Relaxed surfaces of TlYZnS3 (Cmcm)

Miller indices refer to the conventional cell with roughly a = 3.9 Å, b = 13.9 Å, c = 10.5 Å. A slab's termination, or an adsorbate's site, needn't be the most stable one. Unless it was free, the lattice is the bulk crystal's, which may come from another functional.

A (010) slab (12 S, 4 Tl, 4 Y and 4 Zn atoms), relaxed in r2SCAN+rVV10:
24
Lattice="3.9474 0 0 0 10.4947 0 0 0 29.3992" pbc="T T F"
Tl 0 7.871 7.892
S 1.974 5.982 9.437
S 1.974 9.76 9.437
S 0 2.624 10.336
Zn 1.974 7.871 10.759
Y 0 0.042 11.201
Y 0 5.205 11.201
Zn 1.974 2.624 11.696
S 0 7.871 12.093
S 1.974 0.667 12.952
S 1.974 4.58 12.952
Tl 0 2.624 14.724
Tl 1.974 7.871 14.675
S 0 5.914 16.448
S 0 9.828 16.448
S 1.974 2.624 17.306
Zn 0 7.871 17.703
Y 1.974 5.289 18.198
Y 1.974 10.453 18.198
Zn 0 2.624 18.641
S 1.974 7.871 19.063
S 0 0.735 19.962
S 0 4.512 19.962
Tl 1.974 2.624 21.507

A (010) slab (18 S, 6 Tl, 6 Y and 6 Zn atoms), relaxed in r2SCAN+rVV10 with the first 14 atoms held:
36
Lattice="3.9474 0 0 0 10.4947 0 0 0 36.3717" pbc="T T F"
Tl 1.974 7.871 14.622
Tl 0 2.624 14.777
S 0 5.91 16.415
S 0 9.832 16.415
S 1.974 2.624 17.358
Zn 0 7.871 17.613
Y 1.974 0 18.186
Y 1.974 5.247 18.186
Zn 0 2.624 18.759
S 1.974 7.871 19.014
S 0 0.662 19.957
S 0 4.585 19.957
Tl 0 7.871 21.595
Tl 1.974 2.624 21.749
Tl 0 7.871 7.894
S 1.974 5.982 9.437
S 1.974 9.76 9.437
S 0 2.624 10.338
Zn 1.974 7.871 10.756
Y 0 0.044 11.203
Y 0 5.203 11.203
Zn 1.974 2.624 11.699
S 0 7.871 12.089
S 1.974 0.669 12.955
S 1.974 4.579 12.955
S 1.974 5.916 23.417
S 1.974 9.826 23.417
S 0 2.624 24.283
Zn 1.974 7.871 24.673
Y 0 5.292 25.169
Y 0 10.45 25.169
Zn 1.974 2.624 25.616
S 0 7.871 26.034
S 1.974 0.734 26.935
S 1.974 4.513 26.935
Tl 0 2.624 28.478
